Relaxed point defects in Pb2O3 (P21/c)

Each is one defect in a periodic cell, named by the atoms that it adds and removes. Nearby atoms may have rearranged, and its site needn't be the most stable one. Unless it was free, the lattice is the bulk crystal's, which may come from another functional.

One Pb vacancy (O48Pb31, charge +2, atomic moments summing to 1.7 μB), loosely relaxed in r2SCAN+rVV10:
79
Lattice="10.0829 0 5.753 1.4654 10.1965 -5.7982 -1.4654 10.1965 5.7982" pbc="T T T"
O 1.797 10.944 -4.851
Pb 2.22 12.584 -3.632
Pb 2.238 7.598 -3.545
O 4.225 12.056 -3.005
O 2.754 9.229 -2.176
O 1.092 6.732 -1.918
Pb 4.708 10.191 -1.94
O 1.183 11.95 -1.846
Pb 1.433 15.216 -0.677
Pb 1.547 5.065 -0.622
Pb 1.563 10.15 -0.616
O 3.589 5.82 -0.228
O 3.598 10.853 -0.154
O 7.848 9.435 0.169
Pb 9.889 10.108 0.515
O 1.971 18.688 0.659
O 1.976 3.454 0.786
O 2.098 8.509 0.793
O 2.156 13.739 0.807
Pb 4.092 7.611 0.868
O 0.298 16.145 0.949
Pb 3.955 2.549 1.004
O 0.405 5.966 1.007
O 0.375 11.081 0.951
Pb 4.08 12.674 0.997
Pb 3.983 18.106 1.062
O 10.368 8.491 1.87
Pb 6.741 15.278 1.86
Pb 6.704 5.083 1.951
Pb 6.79 10.255 1.987
O 8.81 11.116 2.11
O 10.524 13.768 2.053
O 8.69 5.973 2.18
Pb 0.715 7.718 2.193
Pb 0.815 12.744 2.266
O 2.838 17.035 2.596
O 2.832 11.964 2.699
O 2.897 6.885 2.808
O 7.159 13.47 3.035
O 7.118 18.579 3.046
O 7.18 3.268 3.069
O 7.204 8.411 3.094
Pb 9.202 7.612 3.488
Pb 9.197 12.726 3.474
O 1.294 9.233 3.596
O 3.007 5.691 3.682
O 1.29 14.326 3.66
O -0.373 6.78 3.821
Pb 3.273 15.218 3.805
Pb 3.27 10.158 3.87
O -0.362 11.843 3.878
Pb 6.026 2.492 4.809
O 9.675 4.164 4.833
Pb 6.025 7.606 4.822
O 9.709 9.269 4.813
Pb 5.995 12.719 4.795
O 9.561 14.336 4.836
Pb 5.984 17.797 4.804
O 3.23 6.022 4.914
O 7.964 11.756 4.949
O 8.016 1.609 5.037
O 7.962 16.927 5.044
O 8.031 6.745 5.077
Pb 0.054 10.139 5.107
O 2.087 10.855 5.671
O 6.504 4.277 5.986
O 6.42 9.446 5.962
O 6.396 14.526 5.98
Pb 8.453 10.215 6.341
Pb 8.49 5.101 6.381
Pb 8.401 15.296 6.412
O 8.852 8.549 7.657
Pb 5.296 10.244 7.707
O 8.935 13.618 7.7
O 7.263 5.969 7.936
O 7.278 11.117 7.911
Pb 7.669 7.608 9.251
Pb 7.742 12.72 9.277
O 8.168 9.27 10.519

One Pb vacancy (O48Pb31, charge -2), loosely relaxed in r2SCAN+rVV10:
79
Lattice="10.0829 0 5.753 1.4654 10.1965 -5.7982 -1.4654 10.1965 5.7982" pbc="T T T"
O 1.854 11.171 -4.829
Pb 2.302 7.657 -3.539
Pb 2.383 12.781 -3.387
O 2.697 9.323 -2.248
O 1.101 6.704 -1.977
Pb 4.727 10.056 -1.97
O 1.01 11.725 -2.035
O 3 14.059 -1.82
Pb 1.601 5.087 -0.595
Pb 1.553 10.202 -0.62
Pb 1.654 15.236 -0.644
O 3.573 10.965 -0.292
O 3.623 5.825 -0.178
O 7.977 9.42 0.157
O 3.415 15.741 0.454
O 2.04 8.522 0.61
Pb 9.999 10.243 0.586
Pb 3.915 13.01 0.571
O 1.779 13.433 0.567
O 2.095 18.764 0.737
O 2.036 3.453 0.757
O 0.397 16.21 0.932
Pb 4.037 2.629 1.01
O 0.429 6.006 0.988
Pb 4.044 7.69 0.968
O 0.35 11.008 1.008
Pb 4.026 17.717 0.963
Pb 6.757 10.22 1.839
Pb 6.774 5.141 1.876
O 10.404 8.558 1.88
Pb 6.797 15.335 1.878
O 8.694 11.24 1.999
O 10.5 13.712 1.955
O 8.754 6.048 2.07
Pb 0.974 7.673 2.322
Pb 0.868 12.687 2.32
O 2.904 1.637 2.607
O 2.929 12.047 2.595
O 2.996 7.172 2.78
O 2.888 17.27 2.878
O 7.205 8.436 3.05
O 7.209 3.354 3.072
O 7.19 13.546 3.082
O 7.283 18.629 3.086
Pb 9.23 7.626 3.467
Pb 9.222 12.762 3.457
O 1.291 9.408 3.605
O 1.321 14.385 3.618
Pb 3.313 10.238 3.794
Pb 3.293 15.312 3.806
O -0.254 6.717 3.865
O -0.371 11.863 3.885
Pb 6.004 7.595 4.743
O 9.675 14.455 4.722
Pb 6.045 2.536 4.797
O 9.704 4.212 4.789
O 9.66 9.279 4.767
Pb 6.045 12.716 4.799
Pb 6.093 17.82 4.78
O 8.017 1.59 4.946
O 7.999 6.676 4.972
O 8.015 11.782 4.978
O 8.065 16.912 5.002
Pb 0.16 10.239 5.243
O 2.171 11.071 5.543
O 6.527 4.296 6.004
O 6.471 9.375 5.974
O 6.494 14.52 5.968
Pb 8.548 5.129 6.394
Pb 8.491 10.16 6.368
Pb 8.54 15.297 6.368
O 9.025 8.507 7.699
Pb 5.314 10.189 7.696
O 8.975 13.636 7.682
O 7.312 6.059 7.9
O 7.274 11.151 7.864
Pb 7.769 12.761 9.249
Pb 7.855 7.629 9.298
O 8.287 9.29 10.63

One Pb vacancy (O48Pb31, charge +1, atomic moments summing to 0.8 μB), loosely relaxed in r2SCAN+rVV10:
79
Lattice="10.0829 0 5.753 1.4654 10.1965 -5.7982 -1.4654 10.1965 5.7982" pbc="T T T"
O 1.797 10.931 -4.87
Pb 2.246 12.576 -3.657
Pb 2.253 7.672 -3.542
O 2.733 9.389 -2.313
O 1.088 6.749 -1.961
Pb 4.725 10.205 -1.93
O 1.2 11.989 -1.865
O 3.706 15.398 -1.088
Pb 1.562 10.183 -0.658
Pb 1.568 5.081 -0.641
Pb 1.384 15.285 -0.594
O 3.58 5.813 -0.184
O 3.596 10.93 -0.191
O 4.361 15.896 -0.079
O 7.861 9.409 0.129
Pb 9.891 10.102 0.472
O 2.02 8.51 0.555
O 1.977 18.593 0.568
O 1.973 3.391 0.708
O 2.112 13.771 0.717
Pb 4.034 7.693 0.95
O 0.366 11.137 0.897
Pb 3.968 2.541 0.976
O 0.435 5.929 0.999
Pb 4.068 12.729 0.977
O 0.297 16.161 1.004
Pb 3.997 18.083 1.087
O 10.362 8.491 1.827
Pb 6.686 5.087 1.918
Pb 6.785 10.224 1.931
Pb 6.77 15.283 1.858
O 10.521 13.731 2.003
O 8.664 6.011 2.125
O 8.8 11.115 2.058
Pb 0.942 7.637 2.249
Pb 0.829 12.75 2.257
O 2.833 11.966 2.657
O 2.832 17.128 2.694
O 2.788 1.872 2.773
O 2.965 7.233 2.775
O 7.194 3.273 3.045
O 7.197 13.472 3.033
O 7.197 18.587 3.034
O 7.182 8.405 3.068
Pb 9.196 7.627 3.464
O 1.226 9.39 3.505
Pb 9.215 12.696 3.454
O 1.321 14.35 3.63
O -0.326 6.652 3.812
Pb 3.249 10.107 3.835
O -0.356 11.885 3.881
Pb 3.286 15.287 3.862
O 9.669 9.355 4.694
Pb 6.039 2.511 4.794
O 9.683 4.194 4.78
Pb 6.004 7.585 4.797
Pb 6.024 12.696 4.772
O 9.591 14.35 4.809
Pb 6.031 17.768 4.756
O 8.02 1.593 4.991
O 8.029 6.738 5.037
O 7.996 11.771 4.971
O 8.031 16.912 4.997
Pb 0.075 10.154 5.107
O 2.097 10.826 5.698
O 6.53 4.28 5.979
O 6.47 9.405 5.969
O 6.394 14.521 5.951
Pb 8.503 10.162 6.346
Pb 8.527 5.117 6.362
Pb 8.387 15.301 6.393
O 9.015 8.469 7.638
Pb 5.342 10.234 7.695
O 8.947 13.649 7.676
O 7.295 5.98 7.903
O 7.332 11.091 7.906
Pb 7.762 7.609 9.2
Pb 7.758 12.731 9.25
O 8.202 9.257 10.5

One Pb vacancy (O48Pb31), loosely relaxed in r2SCAN+rVV10:
79
Lattice="10.0829 0 5.753 1.4654 10.1965 -5.7982 -1.4654 10.1965 5.7982" pbc="T T T"
O 1.796 10.96 -4.887
Pb 2.241 12.593 -3.655
Pb 2.276 7.674 -3.574
O 2.721 9.409 -2.344
O 1.095 6.753 -1.995
Pb 4.725 10.199 -1.952
O 1.184 11.985 -1.876
O 3.63 15.37 -0.886
Pb 1.567 5.107 -0.652
Pb 1.562 10.183 -0.659
Pb 1.456 15.226 -0.63
O 3.593 5.799 -0.177
O 3.592 10.921 -0.201
O 7.865 9.411 0.124
O 4.168 15.724 0.36
O 2.005 8.48 0.525
Pb 9.894 10.118 0.46
O 2.02 18.58 0.553
O 1.964 3.425 0.723
O 1.991 13.601 0.721
Pb 4.034 7.709 0.912
O 0.359 11.08 0.922
Pb 4.019 12.796 0.934
Pb 3.97 2.602 0.991
O 0.425 5.961 0.969
O 0.359 16.148 0.969
Pb 4.052 17.942 1.05
O 10.375 8.497 1.801
Pb 6.711 5.12 1.878
Pb 6.77 10.237 1.907
Pb 6.759 15.292 1.871
O 10.505 13.722 1.971
O 8.694 6.03 2.095
O 8.796 11.116 2.051
Pb 0.963 7.638 2.276
Pb 0.833 12.698 2.294
O 3 7.231 2.743
O 2.872 11.978 2.715
O 2.784 1.895 2.777
O 2.84 17.165 2.752
O 7.186 3.315 3.036
O 7.173 8.408 3.043
O 7.183 13.455 3.029
O 7.227 18.593 3.043
Pb 9.203 7.644 3.441
Pb 9.208 12.701 3.447
O 1.273 9.409 3.517
O 1.307 14.349 3.64
O -0.318 6.682 3.8
Pb 3.275 15.282 3.843
Pb 3.289 10.151 3.889
O -0.379 11.864 3.885
O 9.661 9.363 4.669
Pb 6.05 17.767 4.75
Pb 6.016 2.543 4.771
O 9.68 4.188 4.779
Pb 5.996 7.583 4.775
Pb 6.027 12.696 4.79
O 9.6 14.374 4.764
O 7.987 1.585 4.952
O 8.025 6.733 4.999
O 8.002 11.769 4.974
O 8.048 16.91 4.993
Pb 0.098 10.14 5.123
O 2.083 10.915 5.689
O 6.433 14.527 5.941
O 6.518 4.289 5.981
O 6.465 9.394 5.963
Pb 8.522 5.13 6.348
Pb 8.498 10.149 6.346
Pb 8.446 15.304 6.386
O 9.026 8.486 7.638
Pb 5.323 10.218 7.693
O 8.95 13.648 7.681
O 7.3 5.998 7.881
O 7.307 11.115 7.877
Pb 7.796 7.602 9.205
Pb 7.744 12.741 9.236
O 8.216 9.265 10.505

One Pb vacancy (O48Pb31, charge +4), loosely relaxed in r2SCAN+rVV10:
79
Lattice="10.0829 0 5.753 1.4654 10.1965 -5.7982 -1.4654 10.1965 5.7982" pbc="T T T"
O 1.777 10.896 -4.852
Pb 2.198 12.546 -3.64
Pb 2.246 7.599 -3.518
O 4.197 12.077 -3.012
O 2.767 9.227 -2.169
O 1.083 6.751 -1.886
Pb 4.717 10.221 -1.946
O 1.149 11.89 -1.851
Pb 1.534 5.044 -0.644
Pb 1.557 10.12 -0.622
Pb 1.249 15.267 -0.602
O 3.573 5.76 -0.235
O 3.593 10.867 -0.169
O 7.841 9.387 0.183
Pb 9.872 10.079 0.529
O 2.144 13.833 0.571
O 1.934 18.618 0.616
O 1.917 3.378 0.696
Pb 4.115 7.643 0.721
O 2.107 8.506 0.774
Pb 4.066 12.722 0.892
Pb 3.917 2.55 0.971
O 0.398 5.953 1.018
O 0.388 11.078 0.954
O 0.208 16.123 1.03
Pb 3.976 18.177 1.077
O 10.369 8.483 1.89
Pb 6.744 10.27 1.919
Pb 6.755 15.255 1.926
Pb 6.638 5.061 2.025
O 8.774 11.061 2.131
O 10.506 13.734 2.103
O 8.623 5.997 2.2
Pb 0.78 7.663 2.202
Pb 0.77 12.771 2.233
O 2.787 12.058 2.595
O 2.839 17.034 2.591
O 3.082 6.976 2.741
O 7.171 3.222 3.085
O 7.115 8.385 3.067
O 7.161 13.425 3.081
O 7.084 18.552 3.055
Pb 9.202 7.609 3.481
Pb 9.176 12.64 3.514
O 1.297 9.163 3.609
O 1.246 14.377 3.554
O 3.608 6.073 3.689
Pb 3.234 10.21 3.782
Pb 3.26 15.199 3.788
O -0.304 6.619 3.858
O -0.373 11.811 3.856
Pb 6.02 2.5 4.849
O 9.637 4.193 4.816
O 4.014 6.754 4.801
Pb 6.139 7.692 4.839
O 9.66 9.236 4.846
Pb 5.968 12.696 4.832
Pb 5.96 17.747 4.818
O 9.489 14.287 4.87
O 7.933 11.711 5.019
O 7.954 16.878 5.029
O 8.002 1.577 5.058
O 7.982 6.693 5.065
Pb 0.044 10.114 5.105
O 2.073 10.818 5.639
O 6.502 4.286 6.02
O 6.342 9.417 6.006
O 6.303 14.533 6.016
Pb 8.493 5.049 6.43
Pb 8.478 10.202 6.419
Pb 8.3 15.275 6.435
O 8.891 8.488 7.698
O 8.869 13.582 7.685
Pb 5.242 10.254 7.815
O 7.283 5.975 7.953
O 7.265 11.032 7.959
Pb 7.642 7.611 9.255
Pb 7.731 12.683 9.313
O 8.161 9.228 10.526

One Pb vacancy (O48Pb31, charge -1, atomic moments summing to 0.8 μB), loosely relaxed in r2SCAN+rVV10:
79
Lattice="10.0829 0 5.753 1.4654 10.1965 -5.7982 -1.4654 10.1965 5.7982" pbc="T T T"
O 1.878 11.125 -4.819
Pb 2.316 7.658 -3.536
Pb 2.383 12.753 -3.418
O 2.741 9.318 -2.226
O 1.12 6.727 -1.963
Pb 4.771 10.056 -1.996
O 1.036 11.725 -2.019
O 2.972 14.017 -1.778
Pb 1.557 15.251 -0.684
Pb 1.606 5.091 -0.601
Pb 1.542 10.176 -0.633
O 3.607 11.018 -0.322
O 3.629 5.808 -0.179
O 7.978 9.435 0.151
Pb 3.702 13.11 0.355
O 1.598 13.412 0.485
O 3.386 15.552 0.526
O 2.102 8.564 0.626
Pb 10.005 10.226 0.581
O 2.124 18.728 0.713
O 2.035 3.471 0.779
O 0.386 16.207 0.939
Pb 4.031 17.624 0.929
Pb 4.041 2.655 0.995
O 0.439 6.029 0.98
Pb 4.08 7.646 0.992
O 0.376 10.965 1.04
Pb 6.76 5.137 1.897
O 10.425 8.561 1.893
Pb 6.771 10.226 1.852
Pb 6.82 15.332 1.919
O 8.725 11.225 2.015
O 10.538 13.738 2
O 8.749 6.037 2.092
Pb 0.979 7.696 2.302
Pb 0.846 12.689 2.326
O 2.956 12.15 2.521
O 2.911 1.649 2.605
O 2.977 7.137 2.783
O 2.907 17.234 2.841
O 7.213 8.431 3.049
O 7.197 3.341 3.089
O 7.184 13.505 3.071
O 7.261 18.617 3.072
Pb 9.234 7.622 3.47
Pb 9.228 12.752 3.461
O 1.311 9.434 3.579
O 1.319 14.381 3.613
Pb 3.317 10.314 3.736
Pb 3.303 15.279 3.808
O -0.233 6.75 3.886
O -0.378 11.866 3.891
O 9.598 14.509 4.668
Pb 6.067 2.547 4.841
O 9.709 4.216 4.803
Pb 6.022 7.603 4.751
O 9.657 9.275 4.775
Pb 6.062 12.702 4.821
Pb 6.081 17.822 4.792
O 8.033 1.611 4.985
O 8.013 6.689 4.992
O 8.048 11.803 5.013
O 8.063 16.941 5.025
Pb 0.176 10.226 5.228
O 2.172 11.109 5.504
O 6.552 4.301 6.039
O 6.479 9.393 5.972
O 6.469 14.532 5.97
Pb 8.565 5.138 6.406
Pb 8.496 10.163 6.387
Pb 8.51 15.298 6.376
O 9.024 8.496 7.705
Pb 5.314 10.195 7.694
O 8.95 13.633 7.685
O 7.334 6.051 7.929
O 7.276 11.133 7.894
Pb 7.839 7.643 9.301
Pb 7.759 12.764 9.261
O 8.295 9.291 10.623

One Pb vacancy (O48Pb31, charge +3, atomic moments summing to 0.9 μB), loosely relaxed in r2SCAN+rVV10:
79
Lattice="10.0829 0 5.753 1.4654 10.1965 -5.7982 -1.4654 10.1965 5.7982" pbc="T T T"
O 1.805 10.918 -4.858
Pb 2.217 12.575 -3.65
Pb 2.246 7.627 -3.514
O 2.787 9.25 -2.168
O 1.094 6.762 -1.888
Pb 4.738 10.233 -1.94
O 1.18 11.928 -1.856
Pb 1.543 5.055 -0.65
Pb 1.583 10.146 -0.617
Pb 1.303 15.307 -0.595
O 3.591 5.777 -0.251
O 3.62 10.887 -0.16
O 7.862 9.418 0.18
Pb 9.893 10.098 0.543
O 2.167 13.842 0.554
O 1.972 18.662 0.65
O 1.957 3.414 0.714
Pb 4.114 7.58 0.837
O 2.144 8.518 0.788
Pb 4.099 12.752 0.888
Pb 3.947 2.562 0.977
O 0.391 5.967 0.99
O 0.401 11.076 0.969
O 0.229 16.157 1.018
Pb 4 18.133 1.094
O 10.373 8.501 1.91
Pb 6.763 15.29 1.924
Pb 6.673 5.062 2.005
Pb 6.781 10.241 1.974
O 8.802 11.09 2.137
O 10.518 13.751 2.054
O 8.659 5.97 2.199
Pb 0.753 7.691 2.166
Pb 0.786 12.766 2.237
O 2.819 12.088 2.591
O 2.833 17.022 2.589
O 2.812 6.666 2.653
O 2.756 1.891 2.785
O 7.09 18.562 3.049
O 7.186 3.233 3.09
O 7.196 8.415 3.107
O 7.174 13.455 3.06
Pb 9.189 7.609 3.506
Pb 9.201 12.696 3.49
O 1.316 9.182 3.586
O 1.266 14.379 3.557
O 2.995 5.741 3.702
Pb 3.251 10.231 3.777
Pb 3.278 15.2 3.787
O -0.278 6.659 3.875
O -0.343 11.831 3.878
O 9.667 4.168 4.818
O 3.313 6.346 4.834
Pb 6.017 7.617 4.845
Pb 6 12.695 4.803
Pb 5.965 17.79 4.824
Pb 6.038 2.495 4.853
O 9.72 9.251 4.863
O 9.536 14.335 4.851
O 7.992 11.793 5.025
O 7.945 16.893 5.034
O 8.021 1.586 5.065
O 8.015 6.742 5.09
Pb 0.068 10.117 5.098
O 2.095 10.857 5.615
O 6.504 4.293 6.019
O 6.44 9.449 5.989
O 6.329 14.525 5.992
Pb 8.489 5.093 6.385
Pb 8.467 10.202 6.373
Pb 8.324 15.276 6.421
O 8.885 8.508 7.718
Pb 5.305 10.254 7.735
O 8.904 13.601 7.687
O 7.307 5.956 7.985
O 7.318 11.044 7.985
Pb 7.642 7.617 9.259
Pb 7.749 12.689 9.309
O 8.186 9.211 10.557
